Relaxed structures from a DFT study of these cases:
- the sublimation Al6(C3H7N)6H6(s) → Al6(C3H7N)6H6(g) (C3H7N has SMILES CC(C)[N-2]); molecular crystal, 4 formula units per primitive cell
- the sublimation 1/6 Al6(C3H7N)6H6(s) → AlC3H8N(g) (C3H7N has SMILES CC(C)[N-2]); molecular crystal, 4 formula units per primitive cell
- solid Al6(C3H7N)6H6 (C3H7N has SMILES CC(C)[N-2]); molecular crystal, 4 formula units per primitive cell
- gaseous Al6(C3H7N)6H6 (C3H7N has SMILES CC(C)[N-2]); 4 formula units per primitive cell
- gaseous AlC3H8N, the monomer of Al6(C3H7N)6H6 (C3H7N has SMILES CC(C)[N-2]); 4 formula units per primitive cell

They can include metastable forms, forms that only their symmetry keeps from distorting, and reference structures, such as a clean host or a free molecule. Many lattices were held, and may come from another functional.

The crystal (Al6(C3H7N)6H6), relaxed in rev-vdW-DF2 with the lattice free:
{"group": "P-1", "cell": {"a": 10.49, "b": 16.371, "c": 16.895, "alpha": 92.13, "beta": 93.87, "gamma": 91.23}, "sites": [["Al", "2i", 0.0135, 0.6213, 0.5554], ["Al", "2i", 0.0271, 0.1278, 0.9754], ["Al", "2i", 0.0635, 0.9941, 0.8797], ["Al", "2i", 0.1051, 0.5662, 0.418], ["Al", "2i", 0.172, 0.0321, 0.0695], ["Al", "2i", 0.1919, 0.4557, 0.5236], ["Al", "2i", 0.3205, 0.4641, 0.0444], ["Al", "2i", 0.3294, 0.0348, 0.5567], ["Al", "2i", 0.4281, 0.9703, 0.3796], ["Al", "2i", 0.4361, 0.3994, 0.9191], ["Al", "2i", 0.4396, 0.5623, 0.8943], ["Al", "2i", 0.4652, 0.1189, 0.4537], ["C", "2i", 0.0054, 0.246, 0.5964], ["C", "2i", 0.0217, 0.1769, 0.1371], ["C", "2i", 0.0753, 0.8383, 0.21], ["C", "2i", 0.0842, 0.1649, 0.2201], ["C", "2i", 0.0919, 0.4169, 0.2673], ["C", "2i", 0.1019, 0.3178, 0.6022], ["C", "2i", 0.1079, 0.4173, 0.8939], ["C", "2i", 0.1102, 0.9736, 0.4043], ["C", "2i", 0.115, 0.7933, 0.8591], ["C", "2i", 0.1197, 0.5693, 0.9284], ["C", "2i", 0.133, 0.1258, 0.4313], ["C", "2i", 0.1372, 0.3439, 0.6888], ["C", "2i", 0.1583, 0.8938, 0.1625], ["C", "2i", 0.1859, 0.4234, 0.3407], ["C", "2i", 0.1879, 0.4965, 0.8926], ["C", "2i", 0.1969, 0.0493, 0.4], ["C", "2i", 0.2566, 0.8541, 0.6398], ["C", "2i", 0.2571, 0.344, 0.3532], ["C", "2i", 0.2655, 0.846, 0.127], ["C", "2i", 0.2826, 0.6255, 0.5581], ["C", "2i", 0.2951, 0.1371, 0.8676], ["C", "2i", 0.3006, 0.0788, 0.9363], ["C", "2i", 0.3019, 0.6295, 0.1791], ["C", "2i", 0.3061, 0.6245, 0.6482], ["C", "2i", 0.3616, 0.9149, 0.6723], ["C", "2i", 0.3666, 0.2765, 0.1251], ["C", "2i", 0.3754, 0.5507, 0.1902], ["C", "2i", 0.3779, 0.0035, 0.9166], ["C", "2i", 0.3823, 0.7702, 0.3842], ["C", "2i", 0.4039, 0.6031, 0.5176], ["C", "2i", 0.4217, 0.1944, 0.6872], ["C", "2i", 0.4217, 0.2895, 0.0448], ["C", "2i", 0.4547, 0.8752, 0.7324], ["C", "2i", 0.4561, 0.7586, 0.9629], ["C", "2i", 0.4719, 0.5579, 0.2623], ["C", "2i", 0.4807, 0.1954, 0.607], ["H", "2i", 0.0004, 0.1271, 0.7626], ["H", "2i", 0.0141, 0.4239, 0.8614], ["H", "2i", 0.0163, 0.3704, 0.275], ["H", "2i", 0.0172, 0.9809, 0.371], ["H", "2i", 0.0224, 0.7721, 0.466], ["H", "2i", 0.0251, 0.5778, 0.8977], ["H", "2i", 0.0303, 0.7878, 0.172], ["H", "2i", 0.0317, 0.1177, 0.2507], ["H", "2i", 0.0329, 0.7089, 0.5998], ["H", "2i", 0.0415, 0.2244, 0.9659], ["H", "2i", 0.0442, 0.1377, 0.3955], ["H", "2i", 0.0455, 0.4758, 0.2569], ["H", "2i", 0.0467, 0.1924, 0.6253], ["H", "2i", 0.0518, 0.3655, 0.7174], ["H", "2i", 0.0774, 0.2254, 0.1097], ["H", "2i", 0.0816, 0.7378, 0.3739], ["H", "2i", 0.0838, 0.2221, 0.2564], ["H", "2i", 0.0905, 0.4015, 0.9552], ["H", "2i", 0.0913, 0.9624, 0.4666], ["H", "2i", 0.1047, 0.5597, 0.9915], ["H", "2i", 0.1088, 0.1187, 0.4932], ["H", "2i", 0.1128, 0.9875, 0.7923], ["H", "2i", 0.1178, 0.7359, 0.8231], ["H", "2i", 0.1344, 0.8108, 0.258], ["H", "2i", 0.1404, 0.3994, 0.2136], ["H", "2i", 0.1548, 0.9187, 0.3796], ["H", "2i", 0.1562, 0.3657, 0.8659], ["H", "2i", 0.1578, 0.7822, 0.9192], ["H", "2i", 0.1755, 0.8394, 0.8323], ["H", "2i", 0.1757, 0.2926, 0.7227], ["H", "2i", 0.1769, 0.6262, 0.925], ["H", "2i", 0.1821, 0.6093, 0.3521], ["H", "2i", 0.1843, 0.1462, 0.2173], ["H", "2i", 0.1871, 0.8835, 0.5986], ["H", "2i", 0.1887, 0.4447, 0.0824], ["H", "2i", 0.1899, 0.2929, 0.3618], ["H", "2i", 0.1901, 0.2964, 0.5759], ["H", "2i", 0.1967, 0.1801, 0.4295], ["H", "2i", 0.2014, 0.509, 0.8295], ["H", "2i", 0.2031, 0.0529, 0.6013], ["H", "2i", 0.2037, 0.9409, 0.2048], ["H", "2i", 0.2038, 0.8284, 0.6877], ["H", "2i", 0.21, 0.3939, 0.6934], ["H", "2i", 0.2132, 0.0578, 0.3366], ["H", "2i", 0.2235, 0.6474, 0.6788], ["H", "2i", 0.2253, 0.7962, 0.0862], ["H", "2i", 0.2319, 0.6235, 0.1272], ["H", "2i", 0.2381, 0.1911, 0.8809], ["H", "2i", 0.2496, 0.6454, 0.2318], ["H", "2i", 0.2529, 0.1061, 0.8126], ["H", "2i", 0.2584, 0.4714, 0.3304], ["H", "2i", 0.259, 0.6889, 0.5422], ["H", "2i", 0.2766, 0.3095, 0.13], ["H", "2i", 0.2987, 0.8029, 0.6071], ["H", "2i", 0.305, 0.5019, 0.2018], ["H", "2i", 0.3067, 0.051, 0.1175], ["H", "2i", 0.3111, 0.3278, 0.3013], ["H", "2i", 0.315, 0.9653, 0.7042], ["H", "2i", 0.3219, 0.1714, 0.6807], ["H", "2i", 0.3222, 0.8083, 0.3448], ["H", "2i", 0.3233, 0.5615, 0.6666], ["H", "2i", 0.3254, 0.3497, 0.4057], ["H", "2i", 0.3263, 0.886, 0.0934], ["H", "2i", 0.3271, 0.8186, 0.1738], ["H", "2i", 0.3276, 0.4189, 0.5494], ["H", "2i", 0.332, 0.9689, 0.8646], ["H", "2i", 0.3398, 0.7693, 0.4422], ["H", "2i", 0.3465, 0.2109, 0.1326], ["H", "2i", 0.3497, 0.2652, 0.9982], ["H", "2i", 0.3509, 0.1117, 0.9882], ["H", "2i", 0.3659, 0.9489, 0.2925], ["H", "2i", 0.3684, 0.6808, 0.1694], ["H", "2i", 0.3781, 0.7074, 0.3584], ["H", "2i", 0.3816, 0.7364, 0.9173], ["H", "2i", 0.3823, 0.6097, 0.8199], ["H", "2i", 0.385, 0.9623, 0.9669], ["H", "2i", 0.3861, 0.5971, 0.4526], ["H", "2i", 0.3904, 0.6627, 0.6693], ["H", "2i", 0.3919, 0.1592, 0.8565], ["H", "2i", 0.3962, 0.3211, 0.8633], ["H", "2i", 0.4031, 0.8515, 0.7819], ["H", "2i", 0.4189, 0.7516, 0.0218], ["H", "2i", 0.4226, 0.2562, 0.7153], ["H", "2i", 0.4234, 0.2367, 0.5688], ["H", "2i", 0.4239, 0.5744, 0.3165], ["H", "2i", 0.4349, 0.2979, 0.1745], ["H", "2i", 0.4416, 0.545, 0.5389], ["H", "2i", 0.4462, 0.2104, 0.4264], ["H", "2i", 0.4542, 0.3945, 0.7453], ["H", "2i", 0.4714, 0.0807, 0.2422], ["H", "2i", 0.4729, 0.8243, 0.9545], ["H", "2i", 0.4758, 0.0203, 0.9022], ["H", "2i", 0.4759, 0.1547, 0.7281], ["H", "2i", 0.4784, 0.6511, 0.5306], ["H", "2i", 0.4804, 0.5005, 0.7283], ["H", "2i", 0.4978, 0.1769, 0.2955], ["N", "2i", 0.0233, 0.1005, 0.0847], ["N", "2i", 0.0537, 0.3892, 0.5562], ["N", "2i", 0.0815, 0.9364, 0.0987], ["N", "2i", 0.118, 0.4499, 0.4127], ["N", "2i", 0.1696, 0.0537, 0.9592], ["N", "2i", 0.1698, 0.5711, 0.53], ["N", "2i", 0.3177, 0.4889, 0.935], ["N", "2i", 0.3244, 0.0367, 0.4436], ["N", "2i", 0.4286, 0.9507, 0.605], ["N", "2i", 0.438, 0.5264, 0.1155], ["N", "2i", 0.4462, 0.3785, 0.0303], ["N", "2i", 0.4771, 0.1117, 0.5668]]}

A free molecule (6 Al, 18 C, 48 H and 6 N atoms), relaxed in rev-vdW-DF2:
78
pbc="F F F"
H 2.383 3.574 3.527
H 1.297 2.187 3.788
H 0.762 3.572 2.791
H 3.451 3.958 1.231
H 3.136 2.807 -0.093
H 1.85 3.927 0.446
H 1.036 -4.325 3.052
H -0.139 -3.793 1.821
H 0.089 -2.837 3.314
H 3.229 -3.037 3.353
H 2.324 -1.534 3.657
H 3.561 -1.592 2.367
H -3.73 -0.425 3.872
H -3.672 -0.934 2.165
H -2.313 -1.316 3.262
H -4.09 2.014 3.179
H -4.074 1.546 1.461
H -2.952 2.804 2.059
H 3.73 0.425 -3.872
H 3.672 0.934 -2.165
H 2.313 1.316 -3.262
H 4.09 -2.014 -3.179
H 4.074 -1.546 -1.461
H 2.952 -2.804 -2.059
H -1.036 4.325 -3.052
H 0.139 3.793 -1.821
H -0.089 2.837 -3.314
H -3.229 3.037 -3.353
H -2.324 1.534 -3.657
H -3.561 1.592 -2.367
H -2.383 -3.574 -3.527
H -1.297 -2.187 -3.788
H -0.762 -3.572 -2.791
H -3.451 -3.958 -1.231
H -3.136 -2.807 0.093
H -1.85 -3.927 -0.446
H 3.085 1.674 2.125
H 2.198 -3.276 1.128
H -1.82 1.114 3.505
H 1.82 -1.114 -3.505
H -2.198 3.276 -1.128
H -3.085 -1.674 -2.125
H 0.302 -0.189 3.732
H 3.731 0.02 0.364
H -0.773 3.554 0.908
H 0.773 -3.554 -0.908
H -3.731 -0.02 -0.364
H -0.302 0.189 -3.732
C 1.624 2.935 3.049
C 2.689 3.297 0.787
C 0.608 -3.441 2.551
C 2.765 -2.164 2.868
C -3.065 -0.553 3.003
C -3.437 1.847 2.308
C 3.065 0.553 -3.003
C 3.437 -1.847 -2.308
C -0.608 3.441 -2.551
C -2.765 2.164 -2.868
C -1.624 -2.935 -3.049
C -2.689 -3.297 -0.787
C 2.203 2.262 1.803
C 1.699 -2.617 1.866
C -2.397 0.769 2.623
C 2.397 -0.769 -2.623
C -1.699 2.617 -1.866
C -2.203 -2.262 -1.803
N 1.224 1.314 1.163
N 1.095 -1.459 1.118
N -1.429 0.565 1.488
N 1.429 -0.565 -1.488
N -1.095 1.459 -1.118
N -1.224 -1.314 -1.163
Al 0.249 -0.09 2.141
Al 2.147 -0.066 0.207
Al -0.453 2.023 0.597
Al 0.453 -2.023 -0.597
Al -2.147 0.066 -0.207
Al -0.249 0.09 -2.141

A free molecule (6 Al, 18 C, 48 H and 6 N atoms), relaxed in rev-vdW-DF2:
78
pbc="F F F"
H 3.233 4.111 1.056
H 1.926 3.697 -0.084
H 3.383 2.667 0.023
H 3.565 2.709 3.169
H 2.533 1.291 3.476
H 3.768 1.239 2.183
H 1.141 -4.314 2.919
H -0.078 -3.786 1.731
H 0.185 -2.841 3.226
H 3.325 -3.004 3.164
H 2.413 -1.514 3.51
H 3.61 -1.546 2.182
H -3.652 -0.596 3.918
H -3.635 -1.068 2.199
H -2.229 -1.43 3.242
H -4.106 1.844 3.296
H -4.137 1.416 1.567
H -3.032 2.693 2.158
H 2.114 1.42 -3.366
H 3.508 0.553 -4.06
H 3.523 1.023 -2.34
H 3.91 -1.897 -3.451
H 3.973 -1.476 -1.721
H 2.832 -2.724 -2.3
H -3.553 3.895 -1.989
H -3.832 2.436 -1.006
H -2.757 3.733 -0.404
H -1.289 4.275 -3.115
H -0.443 4.084 -1.558
H -0.003 3.053 -2.95
H -2.446 -3.584 -3.56
H -1.415 -2.157 -3.826
H -0.807 -3.54 -2.867
H -3.127 -2.902 0.091
H -1.822 -3.971 -0.5
H -3.441 -4.04 -1.244
H 1.316 3.089 2.252
H 2.23 -3.233 0.97
H -1.801 1.008 3.522
H 1.625 -1.006 -3.644
H -2.261 2.003 -2.894
H -3.172 -1.731 -2.107
H 0.364 -0.172 3.659
H 3.699 0.027 0.123
H -0.781 3.517 1.058
H 0.757 -3.519 -1.016
H -3.813 -0.108 -0.324
H -0.561 0.312 -3.737
C 2.673 3.275 0.609
C 3.025 1.879 2.686
C 0.687 -3.432 2.441
C 2.836 -2.131 2.702
C -3.012 -0.686 3.026
C -3.479 1.716 2.399
C 2.882 0.657 -3.159
C 3.299 -1.758 -2.545
C -3.075 3.179 -1.302
C -0.844 3.538 -2.429
C -1.696 -2.929 -3.091
C -2.689 -3.363 -0.809
C 2.001 2.425 1.688
C 1.746 -2.587 1.73
C -2.397 0.664 2.654
C 2.24 -0.679 -2.781
C -1.881 2.506 -1.983
C -2.263 -2.296 -1.818
N 1.173 1.334 1.06
N 1.103 -1.431 1.012
N -1.463 0.514 1.483
N 1.325 -0.51 -1.597
N -1.245 1.461 -1.107
N -1.298 -1.327 -1.189
Al 0.262 -0.088 2.07
Al 2.107 -0.015 0.077
Al -0.556 2.011 0.583
Al 0.416 -1.997 -0.683
Al -2.229 0.02 -0.192
Al -0.388 0.118 -2.163

A free molecule (1 Al, 3 C, 8 H and 1 N atoms, net moment 2 μB), relaxed in rev-vdW-DF2:
13
pbc="F F F"
H -3.162 0.918 1.086
H 0.202 -1.954 -0.66
H -1.395 -1.176 -0.895
H -0.694 -1.296 0.746
H 2.273 -0.557 -0.123
H 1.414 0.05 1.329
H 2.097 1.199 0.148
H 0.484 0.297 -1.604
N -0.607 1.234 -0.113
Al -2.016 1.989 0.662
C -0.461 -1.145 -0.319
C 1.597 0.226 0.258
C 0.269 0.214 -0.515
